Relaxed point defects in Ga6Te5Se (P-1)

Each is one defect in a periodic cell, named by the atoms that it adds and removes. Nearby atoms may have rearranged, and its site needn't be the most stable one. Unless it was free, the lattice is the bulk crystal's, which may come from another functional.

Se in place of one Ga atom (Ga23Se5Te20, charge +2, atomic moments summing to 0.6 μB), relaxed in r2SCAN+rVV10:
48
Lattice="7.1456 -7.8684 -0.0139 6.2578 0.6182 10.0472 -4.5198 -7.2183 10.0536" pbc="T T T"
Ga 5.053 -5.312 0.798
Te 6.1 -7.608 1.654
Te 1.747 -2.496 1.792
Ga 2.964 -4.874 1.941
Ga 5.109 -7.308 4.105
Ga 5.823 -3.444 4.175
Te 3.692 -5.092 4.493
Te -0.317 -6.161 5.477
Te 8.85 -6.16 5.487
Te 0.666 -2.226 5.502
Ga 6.703 -7.701 5.867
Ga -1.368 -3.813 6.021
Ga 0.5 -6.375 8.055
Ga 9.569 -6.381 8.054
Ga 1.473 -2.377 8.082
Te 4.6 -11.385 8.336
Se 1.551 -8.603 8.341
Te 5.587 -7.455 8.289
Te 2.637 -4.771 8.264
Se 3.391 -0.798 8.335
Te 6.486 -3.599 8.35
Ga 6.538 -9.742 9.207
Ga 7.528 -5.874 9.257
Ga -1.532 -5.85 9.265
Ga 10.477 -8.653 10.783
Ga 1.364 -8.588 10.805
Ga 2.396 -4.704 10.892
Te 4.416 -3.101 11.595
Se 5.502 -13.647 11.709
Se 7.36 -5.897 11.719
Te 2.384 -10.86 11.766
Te 6.248 -9.694 11.84
Te 3.293 -7.008 11.81
Ga 7.418 -12.084 12.007
Ga -0.673 -8.063 12.009
Ga 8.408 -8.126 11.989
Se 10.187 -10.676 14.203
Ga 2.183 -6.811 14.253
Te 7.999 -12.338 14.636
Te 0.015 -8.329 14.575
Te 9.174 -8.242 14.622
Te 5.125 -9.418 15.589
Ga 3.025 -11.049 15.907
Ga 3.834 -7.131 15.977
Ga 5.915 -9.594 18.13
Te 7.153 -11.959 18.299
Te 2.8 -6.853 18.422
Ga 3.837 -9.144 19.289

Se in place of one Ga atom (Ga23Se5Te20, charge -2, atomic moments summing to 0.6 μB), relaxed in r2SCAN+rVV10:
48
Lattice="7.1456 -7.8684 -0.0139 6.2578 0.6182 10.0472 -4.5198 -7.2183 10.0536" pbc="T T T"
Ga 5.036 -5.349 0.761
Te 5.936 -7.684 1.654
Te 1.762 -2.571 1.754
Ga 2.974 -4.895 1.902
Ga 4.968 -7.407 4.139
Ga 5.839 -3.391 4.157
Te 3.757 -5.052 4.438
Te -0.213 -6.168 5.53
Te 8.81 -6.177 5.48
Te 0.768 -2.223 5.508
Ga 6.677 -7.746 5.817
Ga -1.389 -3.787 5.85
Ga 9.573 -6.392 8.036
Ga 1.5 -2.388 8.048
Ga 0.509 -6.351 8.092
Te 2.741 -4.778 8.104
Te 5.654 -7.517 8.247
Te 4.697 -11.422 8.307
Se 10.547 -8.664 8.346
Te 6.52 -3.597 8.284
Se 1.541 -8.607 8.38
Ga 7.51 -5.892 9.213
Ga 6.638 -9.945 9.373
Ga -1.332 -5.663 9.553
Ga 2.516 -4.617 10.709
Ga 10.246 -8.65 10.797
Ga 1.248 -8.511 10.832
Se 7.426 -12.014 11.168
Se 4.878 -13.965 11.722
Te 2.318 -10.821 11.72
Se 7.326 -5.825 11.676
Te 3.21 -6.926 11.755
Te 4.264 -2.991 11.777
Te 5.94 -9.384 11.865
Ga 8.21 -8.123 12.02
Ga -0.814 -7.98 12.033
Ga 10.26 -10.704 14.247
Ga 2.199 -6.648 14.27
Te 0.073 -8.272 14.558
Te 9.073 -8.313 14.551
Te 8.233 -12.231 14.692
Te 5.213 -9.483 15.578
Ga 3.059 -11.042 15.867
Ga 3.91 -7.167 15.886
Ga 5.94 -9.639 18.136
Te 7.198 -12.011 18.28
Te 2.943 -6.856 18.319
Ga 3.849 -9.123 19.244

Se in place of one Ga atom (Ga23Se5Te20, charge -4, atomic moments summing to 0.6 μB), relaxed in r2SCAN+rVV10:
48
Lattice="7.1456 -7.8684 -0.0139 6.2578 0.6182 10.0472 -4.5198 -7.2183 10.0536" pbc="T T T"
Ga 5.029 -5.507 0.803
Te 1.754 -2.496 1.738
Te 6.184 -7.581 1.859
Ga 2.936 -4.918 1.909
Ga 5.849 -3.402 4.14
Ga 4.996 -7.333 4.159
Te 3.708 -5.003 4.477
Te 8.729 -6.132 5.366
Te 0.586 -2.223 5.394
Te -0.226 -6.104 5.568
Ga 6.619 -7.721 5.902
Ga -1.513 -3.773 5.978
Ga 9.742 -6.512 7.8
Se 3.717 -0.79 7.767
Ga 1.735 -2.22 7.88
Ga 0.64 -6.291 8.101
Se 1.649 -8.568 8.328
Te 2.794 -4.726 8.285
Te 6.607 -3.717 8.314
Te 4.696 -11.417 8.421
Te 5.774 -7.564 8.406
Ga 6.892 -9.863 9.342
Ga -1.448 -5.84 9.256
Ga 8.068 -6.67 9.542
Se 9.306 -8.561 10.658
Ga 1.394 -8.571 10.767
Ga 2.391 -4.397 10.907
Te 2.288 -10.89 11.702
Te 3.199 -6.883 11.732
Se -1.612 -5.784 11.703
Se 7.215 -5.787 11.728
Ga -0.667 -8.069 11.904
Ga 7.36 -11.95 11.997
Te 5.862 -9.718 11.975
Te 4.368 -3.186 12.083
Ga 7.902 -8.066 12.437
Ga 2.207 -6.681 14.2
Ga 10.25 -10.683 14.285
Te 0.084 -8.273 14.428
Te 8.082 -12.23 14.578
Te 9.092 -8.282 14.761
Te 5.144 -9.411 15.603
Ga 2.996 -11.015 15.925
Ga 3.895 -7.07 15.907
Ga 5.976 -9.569 18.157
Te 7.2 -11.969 18.285
Te 2.873 -6.83 18.373
Ga 3.814 -9.198 19.217

Se in place of one Te atom (Ga24Se5Te19, charge -2), relaxed in r2SCAN+rVV10:
48
Lattice="7.1456 -7.8684 -0.0139 6.2578 0.6182 10.0472 -4.5198 -7.2183 10.0536" pbc="T T T"
Ga 5.078 -5.3 0.799
Te 6.006 -7.611 1.713
Te 1.773 -2.526 1.8
Ga 2.97 -4.913 1.922
Ga 4.973 -7.356 4.174
Ga 5.852 -3.356 4.174
Te 3.753 -5.001 4.47
Te -0.165 -6.174 5.604
Te 8.8 -6.189 5.554
Te 0.765 -2.213 5.588
Ga 6.657 -7.758 5.864
Ga -1.366 -3.815 5.861
Ga 9.568 -6.461 8.114
Ga 0.533 -6.309 8.214
Te 2.721 -4.804 8.174
Ga 1.511 -2.456 8.153
Te 4.669 -11.45 8.308
Te 5.613 -7.534 8.328
Se 1.544 -8.586 8.406
Te 6.522 -3.648 8.362
Se 3.416 -0.864 8.453
Ga 6.571 -9.85 9.299
Ga 7.522 -5.94 9.304
Ga -1.583 -5.89 9.378
Ga 10.394 -8.749 10.93
Ga 1.375 -8.346 10.859
Ga 2.429 -4.114 10.902
Se 4.945 -13.862 11.733
Ga 7.232 -12.356 11.728
Te 2.344 -10.738 11.745
Te 3.323 -6.745 11.689
Se 7.359 -5.936 11.748
Te 6.091 -9.72 11.868
Ga 8.292 -8.282 12.042
Ga -0.742 -7.975 12.017
Se 4.478 -2.777 11.977
Ga 10.433 -10.634 14.127
Ga 2.308 -6.641 14.139
Te 8.259 -12.178 14.37
Te 9.125 -8.327 14.59
Te 0.146 -8.199 14.559
Te 5.173 -9.448 15.618
Ga 3.042 -11.048 15.917
Ga 3.931 -7.091 15.869
Ga 5.936 -9.593 18.166
Te 7.147 -11.996 18.275
Te 2.818 -6.909 18.312
Ga 3.841 -9.152 19.295
